Relaxed surfaces of Ba3Nb4O12 (Im-3m)

Miller indices refer to the conventional cell with roughly a = 8.2 Å. A slab's termination, or an adsorbate's site, needn't be the most stable one. Unless it was free, the lattice is the bulk crystal's, which may come from another functional.

A (100) slab (6 Ba, 8 Nb and 24 O atoms), relaxed in RPBE with the first 19 atoms held:
38
Lattice="8.2043 0 0 0 8.2043 0 0 0 21.9849" pbc="T T F"
O 4.102 2.019 9.919
O 2.019 4.102 9.919
O 6.185 4.102 9.919
O 4.102 6.185 9.919
O 2.083 0 9.983
O 6.122 0 9.983
O 0 2.083 9.983
Nb 2.051 2.051 9.951
Nb 6.153 2.051 9.951
O 0 6.122 9.983
Nb 2.051 6.153 9.951
Nb 6.153 6.153 9.951
Ba 0 0 12.002
Ba 4.102 0 12.002
O 2.019 2.019 12.002
O 6.185 2.019 12.002
Ba 0 4.102 12.002
O 2.019 6.185 12.002
O 6.185 6.185 12.002
Ba 4.102 0 7.949
Ba 0 4.102 7.949
O 2.152 2.152 8.023
O 6.053 2.152 8.023
O 2.152 6.053 8.023
O 6.053 6.053 8.023
Ba 4.102 4.102 8.058
Nb 2.083 2.083 13.936
Nb 6.121 2.083 13.936
Nb 2.083 6.121 13.936
Nb 6.121 6.121 13.936
O 2.054 0 14.035
O 6.15 0 14.035
O 0 2.054 14.035
O 0 6.15 14.035
O 4.102 2.025 14.083
O 2.025 4.102 14.083
O 6.179 4.102 14.083
O 4.102 6.179 14.083

A (100) slab (6 Ba, 8 Nb and 24 O atoms), relaxed in RPBE with the first 19 atoms held:
38
Lattice="8.2043 0 0 0 8.2043 0 0 0 21.9849" pbc="T T F"
O 2.054 0 6.7
O 6.15 0 6.7
O 4.102 2.025 6.651
O 0 2.054 6.7
O 2.025 4.102 6.651
O 6.179 4.102 6.651
O 0 6.15 6.7
O 4.102 6.179 6.651
Nb 2.083 2.083 6.799
Nb 6.121 2.083 6.799
Nb 2.083 6.121 6.799
Nb 6.121 6.121 6.799
Ba 0 0 8.733
Ba 4.102 0 8.733
O 2.019 2.019 8.733
O 6.185 2.019 8.733
Ba 0 4.102 8.733
O 2.019 6.185 8.733
O 6.185 6.185 8.733
O 2.095 0 10.845
O 6.109 0 10.845
O 4.102 2.009 10.849
O 0 2.095 10.845
O 2.009 4.102 10.849
O 6.195 4.102 10.849
O 0 6.109 10.845
O 4.102 6.195 10.849
Nb 2.047 2.047 10.927
Nb 6.157 2.047 10.927
Nb 2.047 6.157 10.927
Nb 6.157 6.157 10.927
Ba 4.102 4.102 12.738
O 2.163 2.163 12.83
O 6.041 2.163 12.83
O 2.163 6.041 12.83
O 6.041 6.041 12.83
Ba 4.102 0 12.861
Ba 0 4.102 12.861

A (100) slab with H added as an adsorbate (6 Ba, 1 H, 8 Nb and 24 O atoms), relaxed in RPBE with the first 19 atoms held:
39
Lattice="8.2043 0 0 0 8.2043 0 0 0 21.9849" pbc="T T F"
Ba 4.102 0 6.699
Ba 0 4.102 6.699
O 2.152 2.152 6.773
O 6.053 2.152 6.773
Ba 4.102 4.102 6.808
O 2.152 6.053 6.773
O 6.053 6.053 6.773
O 2.083 0 8.733
O 6.122 0 8.733
O 4.102 2.019 8.669
O 0 2.083 8.733
Nb 2.051 2.051 8.701
Nb 6.153 2.051 8.701
O 2.019 4.102 8.669
O 6.185 4.102 8.669
O 0 6.122 8.733
Nb 2.051 6.153 8.701
O 4.102 6.185 8.669
Nb 6.153 6.153 8.701
O 2.045 2.05 10.849
O 6.161 2.044 10.841
Ba 0.018 4.107 10.847
O 6.155 6.16 10.849
Ba 0.014 8.19 10.834
Ba 4.097 8.187 10.847
O 1.984 6.22 10.907
O 0.04 2.05 12.837
Nb 2.024 1.959 12.761
Nb 6.05 2.155 12.751
Nb 6.245 6.181 12.761
O 6.155 8.165 12.837
O 2.1 0.096 12.855
O 4.139 2.013 12.912
O 6.191 4.066 12.912
Nb 2.273 5.931 12.922
O 8.109 6.104 12.855
O 2.06 4.082 13.043
O 4.122 6.144 13.043
H 1.79 6.414 14.589

A (100) slab with H added as an adsorbate (6 Ba, 1 H, 8 Nb and 24 O atoms), relaxed in RPBE with the first 19 atoms held:
39
Lattice="8.2043 0 0 0 8.2043 0 0 0 21.9849" pbc="T T F"
O 2.054 0 6.7
O 6.15 0 6.7
O 4.102 2.025 6.651
O 0 2.054 6.7
O 2.025 4.102 6.651
O 6.179 4.102 6.651
O 0 6.15 6.7
O 4.102 6.179 6.651
Nb 2.083 2.083 6.799
Nb 6.121 2.083 6.799
Nb 2.083 6.121 6.799
Nb 6.121 6.121 6.799
Ba 0 0 8.733
Ba 4.102 0 8.733
O 2.019 2.019 8.733
O 6.185 2.019 8.733
Ba 0 4.102 8.733
O 2.019 6.185 8.733
O 6.185 6.185 8.733
O 0 2.096 10.764
O 2.093 8.203 10.836
O 6.111 8.203 10.836
O 2.011 4.115 10.883
O 6.194 4.115 10.883
O 0 6.108 10.885
O 4.102 6.187 10.859
Nb 2.042 2.045 10.96
O 4.102 2.015 10.96
Nb 6.163 2.045 10.96
Nb 2.079 6.157 11.037
Nb 6.125 6.157 11.037
O 2.002 2.157 12.808
O 6.203 2.157 12.808
Ba 0 4.057 12.935
O 2.172 6.055 12.888
O 6.033 6.055 12.888
Ba 4.102 3.987 13.061
Ba 4.102 0.189 13.224
H 4.102 2.13 14.912

A (100) slab (6 Ba, 8 Nb and 24 O atoms), relaxed in RPBE with the first 19 atoms held:
38
Lattice="8.2043 0 0 0 8.2043 0 0 0 21.9849" pbc="T T F"
Ba 4.102 0 6.699
Ba 0 4.102 6.699
O 2.152 2.152 6.773
O 6.053 2.152 6.773
Ba 4.102 4.102 6.808
O 2.152 6.053 6.773
O 6.053 6.053 6.773
O 2.083 0 8.733
O 6.122 0 8.733
O 4.102 2.019 8.669
O 0 2.083 8.733
Nb 2.051 2.051 8.701
Nb 6.153 2.051 8.701
O 2.019 4.102 8.669
O 6.185 4.102 8.669
O 0 6.122 8.733
Nb 2.051 6.153 8.701
O 4.102 6.185 8.669
Nb 6.153 6.153 8.701
Ba 4.106 0 10.88
O 2.04 2.039 10.87
O 6.164 2.041 10.868
Ba 0 4.099 10.88
O 2.042 6.162 10.871
O 6.166 6.165 10.87
Ba 0.004 8.201 10.889
Nb 2.08 2.071 12.778
Nb 6.107 2.097 12.776
Nb 2.107 6.097 12.778
Nb 6.133 6.124 12.778
O 2.057 0.01 12.882
O 0.004 2.056 12.878
O 8.194 6.148 12.882
O 6.149 8.2 12.878
O 4.105 2.028 12.953
O 2.027 4.108 12.959
O 6.176 4.099 12.953
O 4.097 6.177 12.959

A (100) slab with OH added as an adsorbate (6 Ba, 1 H, 8 Nb and 25 O atoms), relaxed in RPBE with the first 19 atoms held:
40
Lattice="8.2043 0 0 0 8.2043 0 0 0 21.9849" pbc="T T F"
Ba 4.102 0 6.699
Ba 0 4.102 6.699
O 2.152 2.152 6.773
O 6.053 2.152 6.773
Ba 4.102 4.102 6.808
O 2.152 6.053 6.773
O 6.053 6.053 6.773
O 2.083 0 8.733
O 6.122 0 8.733
O 4.102 2.019 8.669
O 0 2.083 8.733
Nb 2.051 2.051 8.701
Nb 6.153 2.051 8.701
O 2.019 4.102 8.669
O 6.185 4.102 8.669
O 0 6.122 8.733
Nb 2.051 6.153 8.701
O 4.102 6.185 8.669
Nb 6.153 6.153 8.701
Ba 4.104 0.041 10.839
O 6.146 2.034 10.842
Ba 0.042 4.104 10.84
O 2.034 6.144 10.839
O 6.159 6.159 10.832
Ba 0.026 0.026 10.854
O 1.969 1.972 10.979
Nb 2.171 6.167 12.75
Nb 6.179 6.179 12.746
Nb 6.168 2.171 12.753
O 8.126 6.086 12.843
O 6.085 8.126 12.843
O 8.027 2 12.914
O 6.119 4.074 12.907
O 4.074 6.119 12.906
O 2.003 8.027 12.898
O 4.072 1.987 13.003
Nb 2.2 2.197 12.999
O 1.987 4.073 12.99
O 1.857 1.861 14.882
H 1.133 1.305 15.201

A (100) slab with OH added as an adsorbate (6 Ba, 1 H, 8 Nb and 25 O atoms), relaxed in RPBE with the first 19 atoms held:
40
Lattice="8.2043 0 0 0 8.2043 0 0 0 21.9849" pbc="T T F"
O 2.054 0 6.7
O 6.15 0 6.7
O 4.102 2.025 6.651
O 0 2.054 6.7
O 2.025 4.102 6.651
O 6.179 4.102 6.651
O 0 6.15 6.7
O 4.102 6.179 6.651
Nb 2.083 2.083 6.799
Nb 6.121 2.083 6.799
Nb 2.083 6.121 6.799
Nb 6.121 6.121 6.799
Ba 0 0 8.733
Ba 4.102 0 8.733
O 2.019 2.019 8.733
O 6.185 2.019 8.733
Ba 0 4.102 8.733
O 2.019 6.185 8.733
O 6.185 6.185 8.733
O 2.098 8.202 10.748
O 8.201 2.088 10.834
O 8.201 6.111 10.836
O 4.115 2.013 10.886
O 6.189 4.099 10.86
O 4.113 6.189 10.881
O 6.104 8.201 10.89
Nb 2.04 2.039 10.973
Nb 6.155 2.087 11.044
O 2.012 4.098 10.978
Nb 6.158 6.127 11.028
Nb 2.049 6.165 10.953
O 2.161 1.959 12.814
O 2.153 6.22 12.802
O 6.051 2.175 12.896
O 6.056 6.03 12.886
Ba 4.074 8.194 12.911
Ba 3.97 4.108 13.079
Ba 0.176 4.17 13.234
O 2.098 4.165 14.975
H 2.097 3.517 15.696
